Relaxed structures from a DFT study of Mo(C6H6)2 adsorbed on bare Cu2O(111)

They can include metastable forms and reference structures, such as a clean host or a free molecule. Learned potentials proposed many of the starting structures, and made any amorphous part.

A slab (C12Cu64H12MoO32), relaxed in r2SCAN+rVV10 with the first 48 atoms held:
121
Lattice="11.9648 0 0 -5.9824 10.3618 0 0 0 30" pbc="T T F"
O 3.5 1.739 5
O 9.482 1.739 5
O 0.509 6.92 5
O 6.491 6.92 5
Cu -1.04 2.603 5.627
Cu 4.942 2.603 5.627
Cu -4.031 7.784 5.627
Cu 1.951 7.784 5.627
Cu 3.378 0.077 5.687
Cu 9.361 0.077 5.687
Cu 2.124 2.662 5.716
Cu 8.107 2.662 5.716
Cu 0.387 5.258 5.687
Cu 6.369 5.258 5.687
Cu -0.867 7.843 5.716
Cu 5.116 7.843 5.716
O 0.505 3.472 6.111
O 6.487 3.472 6.111
O -2.486 8.653 6.111
O 3.496 8.653 6.111
Cu -2.011 4.684 6.224
Cu 3.971 4.684 6.224
Cu -5.002 9.865 6.224
Cu 0.98 9.865 6.224
O -0.15 0.395 7.472
O 5.833 0.395 7.472
O -3.141 5.576 7.472
O 2.841 5.576 7.472
Cu 0.05 3.676 7.914
Cu 6.032 3.676 7.914
Cu -2.941 8.857 7.914
Cu 3.041 8.857 7.914
Cu 1.334 1.229 8.211
Cu 4.325 1.218 8.158
Cu 7.316 1.229 8.211
Cu 10.307 1.218 8.158
Cu -1.658 6.41 8.211
Cu 1.334 6.399 8.158
Cu 4.325 6.41 8.211
Cu 7.316 6.399 8.158
Cu 2.772 3.872 8.253
Cu 8.754 3.872 8.253
Cu -0.219 9.053 8.253
Cu 5.763 9.053 8.253
O 2.842 2.11 8.836
O 8.824 2.11 8.836
O -0.149 7.291 8.836
O 5.833 7.291 8.836
O -0.238 3.938 9.734
O -3.298 8.79 9.736
O 2.769 9.091 9.743
O 5.815 3.756 9.759
Cu 4.317 4.726 10.277
Cu -4.701 9.872 10.29
Cu 1.179 9.867 10.308
Cu 5.717 2.011 10.388
Cu -0.188 2.212 10.416
Cu 1.282 4.806 10.358
Cu 2.821 7.371 10.427
Cu -1.82 9.672 10.428
Cu 4.282 9.973 10.353
Cu -1.737 4.693 10.537
Cu -3.262 7.095 10.517
Cu 7.297 4.547 10.568
Cu 2.757 1.845 10.652
Cu 8.926 2.095 10.668
Cu 5.751 7.013 10.66
Cu -0.08 7.323 10.665
O 5.61 0.277 11.037
O -0.177 0.461 10.988
O 2.828 5.62 10.987
O 8.729 5.428 11.366
Cu 3.073 4.408 12.418
Cu 5.95 9.593 12.419
O 2.663 1.51 12.474
O 9.053 2.048 12.512
O 5.605 6.62 12.479
O 0.015 7.383 12.506
Cu 6.651 0.219 12.623
Cu 7.307 2.583 12.819
Cu -1.364 3.032 12.751
Cu 5.555 4.807 12.831
Cu 0.051 5.55 12.757
Cu -1.736 7.918 12.755
Cu -3.472 10.073 12.803
Cu 4.229 2.36 12.933
Cu 1.369 2.75 12.855
Cu 7.133 7.558 12.915
Cu 4.322 7.862 12.922
Cu 1.562 8.285 12.925
Cu 9.056 0.259 12.963
Cu -2.711 5.397 13.196
O 0.095 3.869 13.429
O -3.339 8.402 13.442
O 5.737 3.135 13.52
O 3.084 8.951 13.639
H 8.858 3.445 14.87
C 8.704 4.496 15.096
H -1.112 4.965 15.104
C -2.109 5.384 15.206
H 6.553 4.3 15.392
C 7.405 4.962 15.486
C -2.289 6.707 15.744
H -1.435 7.369 15.83
C 7.249 6.315 15.892
C -3.596 7.171 16.028
H 6.265 6.675 16.17
H -3.739 8.187 16.374
Mo 8.791 5.278 17.213
H 9.647 2.427 17.958
H -0.526 4.152 18.275
C 9.398 3.401 18.362
H 7.285 2.966 18.547
C -1.552 4.379 18.537
C 8.063 3.702 18.715
C -1.889 5.643 19.078
C 7.719 4.986 19.204
H -1.12 6.399 19.19
H 6.69 5.219 19.45
C -3.23 5.959 19.394
H -3.482 6.939 19.778

A slab (C12Cu64H12MoO32), relaxed in r2SCAN+rVV10 with the first 48 atoms held:
121
Lattice="11.9648 0 0 -5.9824 10.3618 0 0 0 30" pbc="T T F"
O 3.5 1.739 5
O 9.482 1.739 5
O 0.509 6.92 5
O 6.491 6.92 5
Cu -1.04 2.603 5.627
Cu 4.942 2.603 5.627
Cu -4.031 7.784 5.627
Cu 1.951 7.784 5.627
Cu 3.378 0.077 5.687
Cu 9.361 0.077 5.687
Cu 2.124 2.662 5.716
Cu 8.107 2.662 5.716
Cu 0.387 5.258 5.687
Cu 6.369 5.258 5.687
Cu -0.867 7.843 5.716
Cu 5.116 7.843 5.716
O 0.505 3.472 6.111
O 6.487 3.472 6.111
O -2.486 8.653 6.111
O 3.496 8.653 6.111
Cu -2.011 4.684 6.224
Cu 3.971 4.684 6.224
Cu -5.002 9.865 6.224
Cu 0.98 9.865 6.224
O -0.15 0.395 7.472
O 5.833 0.395 7.472
O -3.141 5.576 7.472
O 2.841 5.576 7.472
Cu 0.05 3.676 7.914
Cu 6.032 3.676 7.914
Cu -2.941 8.857 7.914
Cu 3.041 8.857 7.914
Cu 1.334 1.229 8.211
Cu 4.325 1.218 8.158
Cu 7.316 1.229 8.211
Cu 10.307 1.218 8.158
Cu -1.658 6.41 8.211
Cu 1.334 6.399 8.158
Cu 4.325 6.41 8.211
Cu 7.316 6.399 8.158
Cu 2.772 3.872 8.253
Cu 8.754 3.872 8.253
Cu -0.219 9.053 8.253
Cu 5.763 9.053 8.253
O 2.842 2.11 8.836
O 8.824 2.11 8.836
O -0.149 7.291 8.836
O 5.833 7.291 8.836
O 5.657 3.774 9.731
O -0.085 4.03 9.739
O -3.286 8.962 9.742
O 2.859 9.007 9.761
Cu -1.706 4.728 10.309
Cu 1.278 9.831 10.28
Cu -4.727 9.989 10.307
Cu 5.665 2.031 10.363
Cu -0.089 2.317 10.441
Cu 7.174 4.606 10.405
Cu -3.289 7.22 10.374
Cu -1.775 9.789 10.422
Cu 4.322 9.98 10.376
Cu 4.256 4.707 10.523
Cu 1.413 4.836 10.509
Cu 2.913 7.332 10.574
Cu 2.793 1.984 10.663
Cu 9.026 2.247 10.658
Cu 5.843 7.121 10.663
Cu -0.004 7.452 10.663
O 5.728 0.29 10.994
O -0.202 0.573 11.022
O 8.688 5.474 10.999
O 2.875 5.643 11.348
Cu 6.906 0.68 12.422
O 2.754 1.853 12.503
O 9.282 2.456 12.486
Cu -2.213 5.91 12.497
O 5.892 6.971 12.504
O 0.18 7.746 12.491
Cu -5.727 9.96 12.58
Cu 4.373 2.72 12.756
Cu 7.548 2.955 12.822
Cu 1.43 3.114 12.766
Cu 5.837 5.148 12.791
Cu 4.55 8.208 12.815
Cu 1.745 8.676 12.821
Cu 2.705 0.051 12.894
Cu 9.264 0.663 12.924
Cu -1.245 3.53 12.881
Cu 0.154 5.958 12.932
Cu -1.55 8.223 12.907
Cu -4.543 7.888 12.969
Cu 3.16 5.173 13.178
O 5.917 3.433 13.369
O 0.259 4.273 13.543
O 3.295 9.323 13.5
O -3.113 8.763 13.619
H 1.989 6.717 14.884
C 2.918 6.193 15.089
H 1.968 4.214 15.153
C 2.915 4.741 15.223
C 4.096 6.938 15.437
H 4.086 8.017 15.353
C 4.081 4.077 15.742
H 4.083 2.998 15.839
C 5.269 6.234 15.821
C 5.261 4.827 15.972
H 6.167 6.792 16.062
H 6.157 4.319 16.305
Mo 3.54 5.681 17.197
H 0.962 7.132 17.984
H 0.853 4.641 18.254
C 1.815 6.59 18.373
C 1.754 5.179 18.522
H 3.046 8.358 18.598
C 2.991 7.285 18.742
C 2.872 4.484 19.04
H 2.836 3.404 19.129
C 4.126 6.584 19.21
C 4.064 5.174 19.361
H 5.031 7.119 19.466
H 4.926 4.629 19.725

A slab (C12Cu64H12MoO32), relaxed in r2SCAN+rVV10 with the first 48 atoms held:
121
Lattice="11.9648 0 0 -5.9824 10.3618 0 0 0 30" pbc="T T F"
O 3.5 1.739 5
O 9.482 1.739 5
O 0.509 6.92 5
O 6.491 6.92 5
Cu -1.04 2.603 5.627
Cu 4.942 2.603 5.627
Cu -4.031 7.784 5.627
Cu 1.951 7.784 5.627
Cu 3.378 0.077 5.687
Cu 9.361 0.077 5.687
Cu 2.124 2.662 5.716
Cu 8.107 2.662 5.716
Cu 0.387 5.258 5.687
Cu 6.369 5.258 5.687
Cu -0.867 7.843 5.716
Cu 5.116 7.843 5.716
O 0.505 3.472 6.111
O 6.487 3.472 6.111
O -2.486 8.653 6.111
O 3.496 8.653 6.111
Cu -2.011 4.684 6.224
Cu 3.971 4.684 6.224
Cu -5.002 9.865 6.224
Cu 0.98 9.865 6.224
O -0.15 0.395 7.472
O 5.833 0.395 7.472
O -3.141 5.576 7.472
O 2.841 5.576 7.472
Cu 0.05 3.676 7.914
Cu 6.032 3.676 7.914
Cu -2.941 8.857 7.914
Cu 3.041 8.857 7.914
Cu 1.334 1.229 8.211
Cu 4.325 1.218 8.158
Cu 7.316 1.229 8.211
Cu 10.307 1.218 8.158
Cu -1.658 6.41 8.211
Cu 1.334 6.399 8.158
Cu 4.325 6.41 8.211
Cu 7.316 6.399 8.158
Cu 2.772 3.872 8.253
Cu 8.754 3.872 8.253
Cu -0.219 9.053 8.253
Cu 5.763 9.053 8.253
O 2.842 2.11 8.836
O 8.824 2.11 8.836
O -0.149 7.291 8.836
O 5.833 7.291 8.836
O 5.645 3.797 9.726
O -0.066 3.952 9.75
O -3.325 9.015 9.732
O 2.846 9.061 9.744
Cu -1.669 4.699 10.292
Cu -3.264 7.258 10.348
Cu 1.249 9.844 10.282
Cu 5.628 2.055 10.367
Cu 7.179 4.613 10.39
Cu -1.827 9.883 10.378
Cu -4.732 9.999 10.44
Cu 4.331 9.963 10.422
Cu -0.059 2.256 10.495
Cu 4.213 4.715 10.498
Cu 1.425 4.792 10.5
Cu 2.905 7.383 10.557
Cu 2.726 2.244 10.693
Cu 8.98 2.289 10.665
Cu 5.866 7.12 10.667
Cu 0.025 7.376 10.671
O 8.723 5.484 10.917
O 5.696 0.308 10.987
O -0.213 0.535 11.156
O 2.845 5.695 11.313
Cu 6.84 0.638 12.45
O 9.159 2.536 12.505
Cu 4.083 2.866 12.504
Cu -2.239 5.86 12.48
O 5.966 6.989 12.51
O 0.154 7.564 12.524
Cu 2.698 0.813 12.564
Cu 1.618 2.996 12.626
Cu 4.556 8.227 12.648
Cu 5.788 5.153 12.737
Cu -4.362 7.873 12.651
Cu -1.558 8.242 12.678
Cu 1.68 8.616 12.723
Cu 7.381 2.969 12.781
Cu 9.186 0.722 12.862
Cu -1.239 3.443 12.88
Cu 0.15 5.758 12.926
Cu 0.1 0.205 12.954
O -3.092 9.198 13.029
Cu 3.097 5.216 13.153
O 5.703 3.402 13.251
O 3.243 9.341 13.283
O 0.344 4.058 13.499
O -5.637 9.81 14.598
H 4.548 1.435 14.805
Mo -3.845 9.806 14.816
H 1.89 6.736 14.854
C 2.876 6.319 15.045
H -0.633 9.462 14.976
H 2.149 4.284 15.204
C 3.028 4.924 15.234
H 3.821 8.253 15.192
C 3.954 7.184 15.304
C 3.993 0.706 15.383
C -1.507 9.766 15.548
C 4.269 4.43 15.682
C 5.168 6.668 15.723
H 4.401 3.369 15.84
C 5.327 5.291 15.906
H 5.997 7.347 15.894
H 2.446 2.136 16.031
C 2.78 1.111 16.081
H -2.034 7.728 16.128
C -2.333 8.767 16.119
H 6.281 4.891 16.227
C -3.473 9.191 16.91
C 2.196 0.199 16.996
H 1.292 0.493 17.518
H -4.032 8.459 17.476
